Relaxed structures from a DFT study of Si at the Σ5 (210)[001] symmetric tilt grain boundary in fcc Rh

They can include metastable forms and reference structures, such as a clean host or a free molecule. Learned potentials proposed many of the starting structures, and made any amorphous part.

A slab (Rh149Si, net moment 3.5 μB), relaxed in r2SCAN with the first 25 atoms held:
150
Lattice="9.5015 -4.2492 0 0 8.4984 0 0 0 37.74" pbc="T T F"
Rh 8.548 -3.457 17.471
Rh 2.847 0.792 17.471
Rh 6.647 0.792 17.471
Rh 0.946 5.041 17.471
Rh 4.747 5.041 17.471
Rh 6.647 -1.758 18.122
Rh 0.947 2.491 18.122
Rh 4.747 2.491 18.122
Rh 8.548 2.491 18.122
Rh 2.847 6.74 18.122
Rh 0.947 0.028 19.313
Rh 4.747 0.028 19.313
Rh 8.548 0.028 19.313
Rh 2.847 4.278 19.313
Rh 6.647 4.278 19.313
Rh 6.647 -1.56 20.485
Rh 0.947 2.688 20.485
Rh 4.747 2.688 20.485
Rh 8.548 2.688 20.485
Rh 2.847 6.938 20.485
Rh 8.548 -3.306 21.118
Rh 2.847 0.943 21.118
Rh 6.647 0.943 21.118
Rh 0.946 5.192 21.118
Rh 4.747 5.192 21.118
Rh 0.947 4.176 6.442
Rh 6.63 -0.076 6.492
Rh 2.483 0.235 6.522
Rh 4.761 4.174 6.493
Rh 8.918 4.503 6.522
Si 0.954 1.904 7.232
Rh 6.638 -2.62 7.266
Rh 4.753 1.631 7.266
Rh 8.546 1.598 7.278
Rh 2.845 5.849 7.277
Rh 4.67 -0.914 7.935
Rh 6.72 3.334 7.937
Rh 8.541 -0.968 8.004
Rh 2.852 3.285 8.008
Rh 0.943 7.471 8.102
Rh 6.628 0.803 8.912
Rh 0.945 5.017 8.913
Rh 4.765 5.054 8.913
Rh 8.531 -3.463 8.955
Rh 2.861 0.786 8.953
Rh 0.945 2.461 9.723
Rh 6.64 -1.749 9.775
Rh 4.752 2.501 9.776
Rh 8.533 2.486 9.781
Rh 2.858 6.736 9.781
Rh 0.945 -0.082 10.611
Rh 4.749 -0.074 10.594
Rh 8.544 -0.077 10.588
Rh 2.848 4.173 10.59
Rh 6.643 4.175 10.594
Rh 8.553 -2.612 11.46
Rh 2.84 1.637 11.459
Rh 6.644 1.623 11.461
Rh 0.945 5.866 11.459
Rh 4.749 5.872 11.461
Rh 2.846 -0.93 12.319
Rh 6.642 -0.93 12.308
Rh 0.946 3.326 12.339
Rh 4.751 3.319 12.309
Rh 8.547 3.32 12.32
Rh 0.947 0.771 13.126
Rh 4.745 0.761 13.129
Rh 8.543 0.76 13.125
Rh 2.849 5.01 13.125
Rh 6.649 5.01 13.129
Rh 4.748 -1.779 14.02
Rh 8.546 -1.78 14.019
Rh 2.847 2.47 14.02
Rh 6.645 2.47 14.019
Rh 0.946 6.721 14.016
Rh 2.847 -0.081 14.874
Rh 6.649 -0.08 14.872
Rh 0.947 4.17 14.875
Rh 4.747 4.169 14.871
Rh 8.547 4.168 14.874
Rh 6.648 -2.648 15.67
Rh 0.946 1.602 15.676
Rh 4.745 1.601 15.669
Rh 8.546 1.602 15.671
Rh 2.847 5.852 15.67
Rh 4.748 -0.913 16.568
Rh 8.546 -0.911 16.569
Rh 2.849 3.338 16.569
Rh 6.647 3.336 16.568
Rh 0.947 7.586 16.568
Rh 4.747 -0.757 22.038
Rh 8.548 -0.757 22.038
Rh 2.847 3.492 22.038
Rh 6.648 3.492 22.037
Rh 0.947 7.742 22.038
Rh 6.648 -2.474 22.91
Rh 0.947 1.775 22.911
Rh 4.747 1.776 22.91
Rh 8.548 1.775 22.91
Rh 2.847 6.025 22.91
Rh 2.847 0.09 23.712
Rh 6.648 0.09 23.712
Rh 0.947 4.339 23.712
Rh 4.747 4.339 23.712
Rh 8.548 4.339 23.712
Rh 4.747 -1.618 24.595
Rh 8.547 -1.618 24.595
Rh 2.846 2.631 24.595
Rh 6.647 2.631 24.595
Rh 0.946 6.88 24.595
Rh 0.947 0.937 25.454
Rh 4.747 0.937 25.454
Rh 8.548 0.937 25.454
Rh 2.847 5.186 25.454
Rh 6.648 5.186 25.454
Rh 2.846 -0.752 26.271
Rh 6.647 -0.752 26.27
Rh 0.946 3.497 26.27
Rh 4.746 3.498 26.27
Rh 8.547 3.498 26.271
Rh 8.547 -2.447 27.141
Rh 2.846 1.802 27.141
Rh 6.647 1.802 27.141
Rh 0.946 6.051 27.141
Rh 4.747 6.052 27.141
Rh 0.945 0.113 27.977
Rh 4.746 0.113 27.977
Rh 8.547 0.113 27.977
Rh 2.846 4.362 27.977
Rh 6.646 4.362 27.977
Rh 6.646 -1.592 28.814
Rh 0.946 2.657 28.814
Rh 4.746 2.657 28.814
Rh 8.547 2.657 28.814
Rh 2.846 6.906 28.814
Rh 8.546 -3.331 29.726
Rh 2.845 0.918 29.726
Rh 6.646 0.918 29.726
Rh 0.945 5.168 29.726
Rh 4.745 5.168 29.726
Rh 4.746 -0.763 30.489
Rh 8.547 -0.764 30.489
Rh 2.846 3.486 30.489
Rh 6.646 3.486 30.489
Rh 0.945 7.735 30.489
Rh 6.647 -2.457 31.247
Rh 0.946 1.792 31.247
Rh 4.747 1.792 31.247
Rh 8.547 1.792 31.247
Rh 2.846 6.042 31.247
